Relaxed surfaces of Cd5Mg2Zn2S9 (C2)

Miller indices refer to the conventional cell with roughly a = 12.7 Å, b = 5.7 Å, c = 12.1 Å, beta = 108.4°. A slab's termination, or an adsorbate's site, needn't be the most stable one. Unless it was free, the lattice is the bulk crystal's, which may come from another functional.

A (100) slab (10 Cd, 4 Mg, 18 S and 4 Zn atoms), relaxed in r2SCAN+rVV10 with the first 12 atoms held:
36
Lattice="5.7079 0 0 0 12.056 0 0 0 24.6234" pbc="T T F"
Cd 0.003 0.107 11.337
Mg 0.001 4.067 11.288
S 1.356 6.075 11.294
Cd 5.697 8.197 11.349
S 1.494 2.15 11.402
S 1.569 10.173 11.384
S 4.225 3.994 13.221
S 4.121 0.114 13.314
Zn 2.853 2.091 13.297
Cd 2.869 6.142 13.314
Zn 2.853 10.193 13.331
S 4.225 8.291 13.407
S 1.382 5.95 7.063
S 1.321 2.087 7.165
S 1.466 10.29 7.252
Zn 0.348 4.052 7.718
Cd 0.358 8.12 7.651
Zn 0.362 0.13 7.768
S 4.32 0.057 9.222
Cd 2.815 2.093 9.193
Cd 2.783 6.068 9.158
S 4.375 4.091 9.25
S 4.184 8.172 9.295
Mg 2.833 10.186 9.25
S 1.536 2.121 15.224
S 1.438 10.147 15.192
S 1.342 6.183 15.335
Cd 5.655 0.143 15.372
Cd 5.629 4.079 15.37
Mg 5.697 8.198 15.4
Cd 3.225 10.197 16.921
Mg 3.157 2.119 16.99
Cd 3.225 6.159 16.97
S 4.362 4.068 17.541
S 4.487 8.185 17.499
S 4.4 0.193 17.551

A (10-3) slab (30 Cd, 12 Mg, 54 S and 12 Zn atoms), relaxed in r2SCAN+rVV10:
108
Lattice="5.7079 0 0 0 36.1895 0 0 0 24.7037" pbc="T T F"
S 1.409 0.13 7.018
S 1.362 32.122 6.98
S 1.564 4.19 7.077
S 1.457 7.975 7.198
S 1.518 16.264 7.198
S 1.321 28.058 7.182
S 1.262 12.122 7.268
S 1.561 20.008 7.276
S 1.294 23.97 7.407
Mg 2.6 2.11 7.561
Cd 2.512 34.202 7.586
Cd 2.547 30.107 7.741
Zn 2.54 6.094 7.773
Cd 2.556 10.094 7.779
Cd 2.571 14.13 7.81
Mg 2.613 22.056 7.837
Cd 2.54 26.039 7.844
Zn 2.562 18.111 7.934
Cd 0.072 4.098 9.088
Cd 0.081 32.108 9.148
Cd 0.1 0.018 9.158
S 4.3 2.046 9.234
S 4.281 6.137 9.248
Mg 0.049 8.074 9.162
Mg 0.06 28.081 9.244
S 4.496 10.158 9.345
Zn 0.093 12.105 9.257
Cd 0.098 16.135 9.27
Cd 0.093 20.077 9.31
S 4.31 34.161 9.312
S 4.395 22.187 9.431
Zn 0.077 24.067 9.357
S 4.475 26.016 9.417
S 4.436 14.002 9.458
S 4.214 18.1 9.504
S 4.333 30.048 9.472
S 1.417 8.052 11.214
S 1.462 12.155 11.204
S 1.557 28.22 11.212
S 1.635 32.07 11.209
S 1.415 3.994 11.278
Mg 2.941 34.14 11.339
S 1.444 36.078 11.344
Cd 2.921 1.957 11.38
Cd 2.922 6.017 11.406
Cd 2.931 10.084 11.367
Mg 2.946 14.097 11.408
S 1.63 16.157 11.351
S 1.548 19.993 11.434
S 1.33 24.108 11.381
Zn 2.924 30.121 11.364
Zn 2.924 18.104 11.479
Cd 2.927 22.127 11.52
Cd 2.934 26.085 11.455
Cd 0.08 28.161 13.249
Cd 0.073 32.12 13.184
Zn 0.07 36.142 13.225
Mg 0.092 3.96 13.295
Cd 0.077 7.973 13.337
Cd 0.068 12.039 13.297
Cd 0.067 16.099 13.323
Zn 0.07 24.126 13.34
S 4.184 30.138 13.323
S 4.402 34.253 13.269
S 4.484 1.899 13.353
S 4.269 14.063 13.426
S 4.298 18.168 13.36
Mg 0.087 20.106 13.365
S 4.315 5.902 13.5
S 4.271 10.005 13.49
S 4.489 22.177 13.495
S 4.411 26.027 13.492
S 1.582 4.054 15.246
S 1.479 24.198 15.232
S 1.36 36.146 15.199
S 1.621 28.23 15.286
Zn 2.931 30.179 15.346
S 1.541 32.059 15.273
Cd 2.952 1.922 15.433
Zn 2.947 5.952 15.447
S 1.642 7.899 15.358
S 1.456 20.085 15.391
Cd 2.947 34.169 15.394
Mg 2.903 9.983 15.542
S 1.427 11.92 15.456
S 1.446 16.01 15.47
Cd 2.954 18.039 15.546
Mg 2.914 26.166 15.459
Cd 2.926 13.959 15.616
Cd 2.935 22.138 15.556
Zn 5.416 36.135 16.77
Cd 5.425 3.927 16.894
Cd 5.41 7.963 16.925
Zn 5.394 11.963 16.931
Cd 5.394 28.207 16.86
Mg 5.467 32.19 16.867
Cd 5.4 24.139 16.963
Mg 5.454 15.947 17.143
Cd 5.366 20.044 17.118
S 4.148 30.276 17.297
S 4.116 5.935 17.435
S 4.415 34.238 17.428
S 4.372 1.793 17.506
S 4.311 10.082 17.505
S 4.174 26.189 17.522
S 4.418 13.867 17.627
S 4.263 17.926 17.686
S 4.216 22.124 17.724

A (100) slab (10 Cd, 4 Mg, 18 S and 4 Zn atoms), relaxed in r2SCAN+rVV10:
36
Lattice="5.7079 0 0 0 12.056 0 0 0 24.4638" pbc="T T F"
S 1.342 10.024 6.961
S 1.614 2.069 7.139
S 1.557 6.092 7.174
Mg 0.257 8.02 7.6
Cd 0.296 0.069 7.658
Cd 0.305 4.059 7.736
Cd 2.773 10.079 9.024
Zn 2.78 2.083 9.125
Zn 2.773 6.048 9.123
S 4.163 7.951 9.185
S 4.138 0.163 9.309
S 4.052 4.065 9.271
S 1.4 2.019 11.06
S 1.491 6.06 11.123
S 1.294 10.156 11.137
Mg 5.615 0.094 11.271
Cd 5.623 4.073 11.291
Cd 5.614 8.04 11.286
Cd 2.769 2.069 13.173
Mg 2.761 6.048 13.193
Cd 2.76 10.158 13.178
S 4.345 0.083 13.341
S 4.148 8.042 13.327
S 4.254 4.123 13.404
S 1.198 2.078 15.193
S 1.284 5.979 15.155
Zn 5.627 0.094 15.341
Zn 5.634 4.059 15.339
S 1.309 10.248 15.278
Cd 5.627 8.119 15.44
Cd 3.159 2.084 16.728
Cd 3.15 6.073 16.806
Mg 3.111 10.178 16.864
S 4.411 0.05 17.289
S 4.468 4.073 17.324
S 4.196 8.175 17.502

A (42-3) slab (30 Cd, 12 Mg, 54 S and 12 Zn atoms), relaxed in r2SCAN+rVV10 with the first 36 atoms held:
108
Lattice="12.0923 0 0 0.0345 17.0697 0 0 0 24.674" pbc="T T F"
S 5.419 6.071 11.212
S 1.515 0.483 11.307
Mg 8.677 0.964 11.306
S 6.783 2.489 11.341
Mg 2.068 2.858 11.344
S 0.071 4.228 11.297
Zn 7.358 4.75 11.316
Cd 0.754 6.663 11.323
S 10.725 8.032 11.252
Cd 6.036 8.528 11.341
Cd 11.433 10.455 11.334
S 9.274 11.797 11.261
Cd 4.742 12.366 11.312
Cd 10.031 14.212 11.31
Zn 3.422 16.139 11.331
S 3.948 9.955 11.401
S 2.737 13.91 11.396
S 7.993 15.705 11.452
S 4.763 16.515 13.222
Cd 0.063 0.038 13.334
S 10.034 1.407 13.263
Cd 10.742 3.83 13.345
S 8.584 5.172 13.272
Cd 4.051 5.741 13.323
Cd 9.34 7.587 13.321
Zn 2.731 9.514 13.342
S 0.858 10.928 13.318
Mg 8.021 11.409 13.317
S 11.507 14.673 13.307
Zn 6.702 15.195 13.326
Cd 5.345 1.904 13.351
S 3.257 3.331 13.412
S 2.046 7.285 13.407
S 6.126 12.934 13.352
Mg 1.411 13.302 13.354
S 7.302 9.08 13.462
S 11.987 4.217 7.044
S 1.38 0.377 7.072
S 6.763 2.196 7.123
S 5.191 6.09 7.24
S 10.612 7.957 7.173
S 2.892 13.685 7.166
S 8.042 15.733 7.175
S 3.962 10.072 7.259
S 9.172 11.87 7.261
Mg 9.731 14.139 7.65
Mg 3.187 15.985 7.641
Cd 1.739 2.728 7.669
Cd 7.039 4.553 7.742
Cd 0.429 6.516 7.722
Cd 5.72 8.438 7.746
Cd 11.002 10.311 7.706
Zn 8.393 0.789 7.781
Zn 4.451 12.191 7.792
Cd 0.091 0.001 9.203
Cd 5.426 1.922 9.247
Cd 10.747 3.792 9.191
Zn 4.118 5.696 9.249
Mg 9.402 7.584 9.233
Zn 8.087 11.388 9.237
S 6.14 12.708 9.238
Cd 1.498 13.31 9.225
S 11.437 14.661 9.238
S 10.006 1.353 9.29
S 2.243 7.12 9.313
S 7.506 9.115 9.344
Mg 2.747 9.516 9.281
S 0.75 10.89 9.282
Cd 6.761 15.175 9.269
S 3.407 3.46 9.379
S 4.666 16.59 9.418
S 8.69 5.26 9.463
S 4.109 9.944 15.194
S 0.17 4.304 15.337
S 5.494 6.318 15.325
S 10.817 8.063 15.345
S 9.405 11.849 15.268
S 7.967 15.631 15.254
S 1.372 0.66 15.398
Cd 8.742 0.959 15.435
Zn 2.061 2.902 15.403
Mg 7.372 4.767 15.4
Mg 0.73 6.688 15.44
Zn 6.029 8.602 15.396
Cd 11.544 10.498 15.434
S 2.616 13.798 15.407
Cd 10.118 14.277 15.419
Cd 3.44 16.211 15.406
S 6.658 2.435 15.45
Cd 4.736 12.401 15.456
Zn 4.977 1.817 16.856
Cd 3.722 5.605 16.921
Cd 8.969 7.51 16.92
Cd 2.407 9.453 16.947
Zn 0.998 13.222 16.907
Cd 10.478 3.652 16.958
Cd 7.649 11.327 16.951
Mg 6.412 15.172 17.016
Mg 11.911 16.983 17.031
S 3.284 3.219 17.34
S 8.604 5.149 17.446
S 7.078 8.986 17.421
S 1.898 7.124 17.519
S 11.491 14.691 17.485
S 4.72 16.76 17.5
S 10.047 1.314 17.555
S 0.676 11.097 17.554
S 5.925 12.932 17.612

A (223) slab (30 Cd, 12 Mg, 54 S and 12 Zn atoms), relaxed in r2SCAN+rVV10 with the first 36 atoms held:
108
Lattice="6.9577 0 0 -0.1924 29.5731 0 0 0 24.7745" pbc="T T F"
S 5.591 28.846 11.224
Mg 3.478 0.058 11.346
S 3.432 12.34 11.298
Cd 1.053 13.198 11.32
S 5.738 18.815 11.267
Cd 1.107 3.305 11.364
S 1.018 5.834 11.359
Zn 5.759 6.558 11.404
Cd 3.44 9.817 11.424
S 0.935 15.723 11.428
Zn 5.684 16.469 11.355
Cd 3.374 19.727 11.402
Mg 1.006 22.972 11.416
S 1.014 25.394 11.363
Cd 5.619 26.309 11.391
S 3.507 2.485 11.496
S 5.801 8.904 11.457
S 3.336 22.255 11.533
S 4.516 15.704 13.241
Cd 6.937 0.057 13.338
S 4.664 5.674 13.285
S 2.165 28.771 13.315
S 6.818 2.582 13.445
Zn 4.609 3.327 13.372
Cd 2.3 6.585 13.419
Mg 6.889 9.83 13.433
S -0.061 12.252 13.38
Cd 4.544 13.168 13.408
Mg 2.211 16.489 13.364
Cd 6.798 19.737 13.381
S 6.709 22.265 13.376
Zn 4.492 22.99 13.421
Cd 2.173 26.249 13.442
S 2.24 18.917 13.513
S 4.534 25.336 13.474
S 2.262 9.113 13.55
S 5.814 9.085 7.072
S 0.99 25.516 7.095
S 3.404 2.636 7.192
S 1.174 15.507 7.172
S 3.447 22.19 7.159
S 1.231 5.619 7.328
S 3.349 12.502 7.264
S 5.797 19.037 7.343
S 5.757 28.861 7.292
Cd 3.676 10.113 7.702
Mg 3.622 19.909 7.731
Cd 1.269 23.164 7.732
Mg 5.887 26.522 7.663
Cd 3.753 0.275 7.752
Cd 6.055 6.746 7.768
Zn 1.354 13.359 7.824
Cd 6.052 16.645 7.787
Zn 1.419 3.445 7.865
S 6.828 12.362 9.231
Cd 2.078 26.306 9.22
S 0.009 2.355 9.28
Cd 4.598 3.294 9.315
Mg 2.252 6.512 9.334
Cd 6.829 9.807 9.269
Mg 4.527 13.196 9.266
Cd 2.173 16.43 9.298
S 2.093 18.968 9.327
Zn 6.802 19.683 9.318
Cd 4.467 22.945 9.332
S 4.474 25.484 9.283
Zn 6.736 29.563 9.26
S 2.245 8.941 9.365
S 2.001 28.838 9.422
S 4.578 5.813 9.544
S 4.564 15.617 9.501
S -0.119 22.026 9.473
S 3.413 2.542 15.239
S 1.092 15.62 15.334
S 3.345 22.097 15.257
S 5.615 9.097 15.358
Cd 5.645 16.417 15.436
Zn 3.311 19.758 15.449
S 5.59 28.669 15.363
Cd 3.432 0.009 15.486
Mg 1.108 3.323 15.466
S 1.143 5.767 15.528
Cd 5.683 6.574 15.472
Zn 3.398 9.841 15.49
S 3.433 12.198 15.486
Cd 1.049 13.094 15.539
S 5.532 18.966 15.452
Cd 0.977 22.979 15.533
Mg 5.587 26.252 15.522
S 0.965 25.526 15.556
Zn 2.59 6.828 16.926
Cd 0.303 0.171 17.043
Cd 4.873 3.543 16.993
Cd 0.244 10.04 17.035
Cd 2.564 16.736 17.018
Mg 0.083 19.941 17.045
Cd 4.715 23.205 17.024
Zn 2.439 26.528 16.973
Mg 4.807 13.264 17.143
S 2.441 9.018 17.432
S 2.285 19.129 17.423
S 0.096 2.561 17.534
S 4.399 25.587 17.524
S 4.516 5.896 17.602
S 4.643 15.585 17.593
S 2.245 28.678 17.616
S -0.025 12.383 17.7
S -0.099 22.21 17.67
